Relaxed structures: Fd-3m CoCr2O4(100) on F-43m InAs(100)

1 cell of CoCr2O4(100) on 2 of InAs(100), with [01-1] along [001]; the film is strained by +3.7% and +3.7% in the plane and −4.5% along its normal. The learned potential PET-MAD placed the film on the substrate, for up to three pairs of terminations. DFT then relaxed up to 6 Å on each side of the interface, with the rest of the substrate held and the rest of the film rigid, and the same atoms of each slab alone.

The interface (16 As, 9 Co, 18 Cr, 16 In and 36 O atoms), relaxed in r2SCAN+rVV10:
95
Lattice="4.3047 4.3047 0 -4.3047 4.3047 0 0 0 57.6" pbc="T T F"
As 2.148 4.309 7.219
In 2.151 2.656 9.135
In 2.152 5.948 9.149
As 0.004 2.158 10.589
As -0.005 6.462 10.588
In -4.281 4.311 12.137
In -0.024 4.31 12.136
As -2.152 4.305 13.649
As 2.152 4.305 13.649
In -2.152 2.152 15.171
In 2.152 2.152 15.171
As 0 2.152 16.692
As 0 6.457 16.692
In 0 0 18.215
In 0 4.305 18.215
As -2.152 4.305 19.736
As 2.152 4.305 19.736
In -2.152 2.152 21.258
In 2.152 2.152 21.258
As 0 2.152 22.78
As 0 6.457 22.78
In 0 0 24.302
In 0 4.305 24.302
As -2.152 4.305 25.824
As 2.152 4.305 25.824
In -2.078 6.447 27.299
In 2.077 6.46 27.368
As 0.048 2.24 28.73
As -0.056 6.54 28.977
In 0.029 4.295 30.381
In -4.001 4.55 30.353
As -2.079 3.672 31.724
O 1.517 4.099 31.91
O -0.135 1.44 32.19
Cr 2.414 5.633 32.447
Co 0.927 2.732 33.172
Cr -2.345 3.853 34.195
O 1.857 6.07 34.194
O -0.286 3.961 34.258
O -2.165 5.867 34.251
Cr -0.14 6.001 34.294
O 0.012 7.908 34.325
Co 3.12 4.814 35.206
O -0.03 1.778 36.239
O 1.849 3.666 36.245
Cr -0.176 3.787 36.197
O -2.178 3.945 36.189
O -0.298 5.81 36.196
Cr -2.32 5.963 36.212
Co 0.918 7.047 37.194
Cr -0.172 1.648 38.207
O -0.063 3.665 38.17
Cr 1.98 3.801 38.207
O 2.09 5.818 38.243
O -2.432 6.089 38.17
O -0.28 8.242 38.244
Co -1.248 4.877 39.197
O -0.307 1.54 40.152
O -2.459 3.692 40.225
O 2.116 3.91 40.152
Cr 1.981 5.953 40.188
O -0.036 6.062 40.225
Cr -0.171 8.105 40.189
Co 0.904 2.725 41.179
O 1.872 6.089 42.133
O -0.063 7.97 42.133
Cr -2.325 3.801 42.17
O -0.279 3.937 42.207
O -2.215 5.818 42.206
Cr -0.172 5.953 42.17
Co 3.057 4.877 43.16
O -2.188 3.91 44.115
O -0.307 5.845 44.116
O -0.036 1.758 44.188
O 1.845 3.692 44.188
Cr -0.171 3.801 44.152
Cr -2.324 5.953 44.152
Co 0.905 7.029 45.105
Cr -0.168 1.646 46.146
O -0.048 3.672 46.109
Cr 1.984 3.808 46.138
O 2.106 5.831 46.13
O -2.448 6.078 46.109
O -0.296 8.226 46.13
Co -1.299 4.823 47.13
Cr 1.955 5.997 48.045
Cr -0.135 8.072 48.047
O -0.321 1.494 48.117
O 2.168 3.991 48.085
O -2.52 3.61 48.187
O -0.039 6.077 48.285
Co 0.92 2.735 49.228
Cr -0.927 5.197 49.967
O 0.025 3.863 50.378
O -2.202 6.225 50.386

The strained slab of Fd-3m CoCr2O4(100) alone (9 Co, 18 Cr and 36 O atoms), relaxed in r2SCAN+rVV10:
63
Lattice="4.3047 4.3047 0 -4.3047 4.3047 0 0 0 32" pbc="T T F"
O -0.187 1.65 6.943
O 1.81 3.914 6.996
Cr 2.627 5.321 7.474
Co 0.887 2.686 8.017
O 1.834 6.084 9.036
Cr -2.373 3.787 9.092
O -0.35 3.943 9.063
O -2.185 5.796 9.065
Cr -0.179 5.97 9.092
O 0.005 7.894 9.101
Co 3.121 4.79 10
Cr -0.175 3.774 11.008
O -2.196 3.922 10.999
O -0.313 5.799 10.996
Cr -2.34 5.951 11.023
O -0.041 1.767 11.06
O 1.835 3.652 11.06
Co 0.898 7.014 12.024
Cr -0.18 1.635 13.022
O -0.07 3.652 12.985
Cr 1.972 3.788 13.022
O -2.44 6.076 12.985
O 2.083 5.805 13.058
O -0.287 8.229 13.059
Co -1.256 4.864 14.012
O -0.315 1.527 14.967
O -2.467 3.679 15.04
O 2.109 3.897 14.967
Cr 1.973 5.94 15.003
O -0.044 6.049 15.04
Cr -0.179 8.092 15.004
Co 0.896 2.712 15.994
O 1.865 6.076 16.948
O -0.07 7.957 16.948
Cr -2.332 3.788 16.985
O -0.287 3.924 17.022
O -2.222 5.805 17.021
Cr -0.18 5.94 16.985
Co 3.049 4.864 17.975
O -2.196 3.897 18.93
O -0.315 5.832 18.93
O -0.043 1.744 19.003
O 1.838 3.679 19.003
Cr -0.179 3.788 18.967
Cr -2.331 5.94 18.967
Co 0.898 7.016 19.92
O -0.055 3.659 20.923
O 2.099 5.817 20.945
O -2.456 6.065 20.924
O -0.304 8.213 20.945
Cr -0.175 1.633 20.961
Cr 1.977 3.795 20.953
Co -1.306 4.81 21.945
O -0.329 1.481 22.931
O 2.161 3.978 22.9
Cr 1.947 5.984 22.86
Cr -0.143 8.059 22.862
O -2.527 3.597 23.002
O -0.047 6.064 23.1
Co 0.912 2.722 24.043
Cr -0.935 5.184 24.782
O 0.018 3.85 25.192
O -2.209 6.212 25.201

The interface (16 As, 9 Co, 18 Cr, 16 In and 36 O atoms), relaxed in r2SCAN+rVV10:
95
Lattice="4.3047 4.3047 0 -4.3047 4.3047 0 0 0 56" pbc="T T F"
In -4.298 4.301 7.478
As -1.806 4.308 7.603
As 1.816 4.307 7.603
In -2.152 2.154 9.203
In 2.153 2.156 9.204
As 0 2.145 10.739
As 0 6.464 10.74
In 0 0 12.249
In 0 4.305 12.249
As -2.152 4.305 13.77
As 2.152 4.305 13.77
In -2.152 2.152 15.292
In 2.152 2.152 15.292
As 0 2.152 16.814
As 0 6.457 16.814
In 0 0 18.336
In 0 4.305 18.336
As -2.152 4.305 19.858
As 2.152 4.305 19.858
In -2.152 2.152 21.38
In 2.152 2.152 21.38
As 0 2.152 22.902
As 0 6.457 22.902
In 0 0 24.424
In 0 4.305 24.424
As -2.14 4.264 25.953
As 2.139 4.299 25.97
In -2.09 2.14 27.54
In -2.047 6.414 27.458
As 0.04 1.945 29.081
As 0.077 6.959 29.063
In 0.125 4.434 29.84
Cr 2.254 2.289 30.433
O -1.932 4.674 30.397
O 2.133 4.176 30.533
Co -0.924 1.046 31.255
O -2.054 2.375 32.276
O -3.949 4.258 32.318
Cr -1.92 4.399 32.263
O 0.047 4.583 32.27
O -1.764 6.436 32.313
Cr 0.225 6.543 32.316
Co 1.272 3.393 33.228
O 0.377 6.685 34.222
O 0.11 2.128 34.28
Cr -1.902 2.256 34.254
O -2.061 4.256 34.261
Cr -4.067 4.412 34.258
O 2.523 4.549 34.287
Co -0.851 5.467 35.249
O 0.105 0.215 36.216
O -1.776 2.15 36.216
Cr 0.241 2.258 36.252
O 2.258 2.368 36.289
O 0.377 4.303 36.289
Cr 2.393 4.41 36.252
Co -2.988 3.334 37.242
O 0.349 2.394 38.197
O 2.285 4.275 38.198
Cr 0.24 4.412 38.234
Cr -1.912 6.563 38.234
O -1.803 4.546 38.27
O 0.132 6.428 38.27
Co -0.835 1.181 39.224
Cr -1.912 4.41 40.216
O 0.105 4.52 40.179
O -1.776 6.455 40.179
Cr 0.241 6.562 40.216
O -2.047 2.368 40.252
O -3.928 4.303 40.253
Co 1.317 3.334 41.206
O 0.132 2.123 42.234
Cr -1.912 2.259 42.197
O -2.02 4.275 42.161
Cr -4.064 4.412 42.198
O 2.502 4.546 42.234
O 0.349 6.699 42.161
Co -0.785 5.437 43.194
O 0.09 0.223 44.139
O -1.783 2.123 44.149
O 2.29 2.41 44.104
Cr 0.247 2.279 44.178
Cr 2.373 4.429 44.186
O 0.393 4.271 44.307
Co -3.075 3.236 45.156
Cr -1.802 6.493 45.968
O 0.501 2.309 46.104
O -1.882 4.539 46.11
O 2.355 4.229 46.214
O 0.066 6.347 46.203
Cr 0.281 4.399 46.367
Co -0.395 0.799 47.044
Cr -1.997 4.262 48.025
O -0.263 4.054 48.149
O -3.643 4.545 48.477

The strained slab of Fd-3m CoCr2O4(100) alone (9 Co, 18 Cr and 36 O atoms), relaxed in r2SCAN+rVV10:
63
Lattice="4.3047 4.3047 0 -4.3047 4.3047 0 0 0 32" pbc="T T F"
O 2.766 3.894 7.007
O -2.049 5.016 7.141
Cr 1.93 2.407 7.404
Co 3.17 5.139 8.256
O -2.067 2.368 9.021
Cr -1.884 4.435 8.96
O -3.924 4.253 9.104
O 0.065 4.617 9.111
Cr 0.221 6.524 9.138
O -1.795 6.459 9.192
Co 1.231 3.426 10.046
Cr -1.888 2.28 11.03
O -2.037 4.264 10.996
Cr -4.035 4.429 11.035
O 0.394 6.71 11.018
O 0.11 2.138 11.068
O 2.542 4.573 11.056
Co -0.847 5.476 12.012
O 0.121 0.235 12.993
O -1.76 2.17 12.993
Cr 0.257 2.278 13.029
Cr 2.409 4.431 13.029
O 2.274 2.388 13.066
O 0.393 4.323 13.066
Co -2.972 3.355 14.02
O 0.366 2.414 14.975
O 2.301 4.295 14.975
Cr 0.257 4.432 15.011
O -1.786 4.567 15.047
O 0.148 6.448 15.047
Cr -1.896 6.583 15.011
Co -0.819 1.202 16.001
O -2.03 2.388 17.029
O -3.912 4.323 17.03
Cr -1.896 4.431 16.993
O 0.121 4.54 16.956
O -1.76 6.475 16.956
Cr 0.257 6.583 16.993
Co 1.333 3.355 17.983
O -2.004 4.295 18.938
O 0.366 6.719 18.938
O 0.148 2.143 19.011
Cr -1.896 2.279 18.974
Cr -4.048 4.432 18.975
O 2.518 4.567 19.011
Co -0.769 5.458 19.971
O 0.106 0.244 20.916
O -1.766 2.144 20.926
O 2.306 2.431 20.881
Cr 0.263 2.299 20.955
Cr 2.389 4.45 20.963
O 0.409 4.292 21.084
Co -3.058 3.257 21.933
Cr -1.785 6.513 22.745
O 0.517 2.33 22.881
O -1.865 4.559 22.887
O 2.371 4.249 22.991
O 0.083 6.367 22.98
Cr 0.298 4.419 23.144
Co -0.379 0.82 23.822
Cr -1.981 4.282 24.802
O -0.246 4.074 24.926
O -3.626 4.565 25.253

The interface (16 As, 9 Co, 18 Cr, 16 In and 36 O atoms), relaxed in r2SCAN+rVV10:
95
Lattice="4.3047 4.3047 0 -4.3047 4.3047 0 0 0 56" pbc="T T F"
In -4.298 4.301 6.994
As -1.806 4.308 7.119
As 1.816 4.307 7.119
In -2.152 2.154 8.718
In 2.153 2.156 8.72
As 0 2.145 10.254
As 0 6.464 10.256
In 0 0 11.764
In 0 4.305 11.764
As -2.152 4.305 13.286
As 2.152 4.305 13.286
In -2.152 2.152 14.808
In 2.152 2.152 14.808
As 0 2.152 16.33
As 0 6.457 16.33
In 0 0 17.852
In 0 4.305 17.852
As -2.152 4.305 19.374
As 2.152 4.305 19.374
In -2.152 2.152 20.896
In 2.152 2.152 20.896
As 0 2.152 22.418
As 0 6.457 22.418
In 0 0 23.94
In 0 4.305 23.94
As -2.135 4.311 25.442
As 2.135 4.343 25.473
In -1.969 6.461 26.947
In -2.2 2.211 27.028
As 0.076 1.903 28.413
As -0.009 6.87 28.671
In 0.271 4.379 29.176
O 1.983 5.059 30.687
Cr -0.804 1.699 30.798
O -0.538 3.473 31.059
Co 0.801 4.444 32.053
O -0.211 1.077 32.69
O 1.988 3.162 32.888
Cr -2.498 5.449 32.879
O -0.471 5.686 32.885
Cr -0.302 7.684 32.882
O -2.707 3.543 32.962
Co -1.426 2.328 33.723
Cr 1.813 3.36 34.817
O -0.199 3.5 34.847
O 1.693 5.379 34.844
Cr -0.321 5.517 34.825
O -2.355 5.65 34.792
O -0.48 7.545 34.794
Co -3.558 4.436 35.814
Cr -0.329 3.362 36.816
O 1.688 3.471 36.78
O -0.193 5.406 36.78
Cr 1.823 5.514 36.816
O -0.464 1.319 36.853
O -2.345 3.254 36.853
Co -1.405 6.59 37.806
Cr -0.329 1.21 38.798
O -0.437 3.226 38.762
Cr -2.482 3.363 38.798
O -2.59 5.379 38.834
O 1.932 5.65 38.761
O -0.22 7.803 38.834
Co 0.748 4.437 39.788
O -0.193 1.101 40.743
O -2.617 3.471 40.743
O 1.959 3.254 40.817
Cr -2.481 5.514 40.78
O -0.464 5.624 40.816
Cr -0.329 7.666 40.78
Co -1.405 2.286 41.77
O -2.373 5.65 42.725
O -0.437 7.531 42.725
Cr 1.823 3.363 42.762
O -0.22 3.498 42.798
O 1.714 5.379 42.798
Cr -0.33 5.515 42.761
Co -3.558 4.439 43.715
O -0.452 1.335 44.739
O -2.361 3.238 44.74
O 1.695 3.486 44.718
O -0.204 5.39 44.718
Cr 1.83 5.518 44.747
Cr -0.332 3.366 44.755
Co -1.459 6.54 45.739
Cr -0.285 1.184 46.655
O -0.484 3.212 46.726
Cr -2.515 3.399 46.657
O 2.013 5.702 46.694
O -2.672 5.319 46.796
O -0.206 7.799 46.895
Co 0.758 4.454 47.837
Cr -1.086 6.911 48.577
O 1.886 3.559 48.987
O -0.057 5.636 48.996
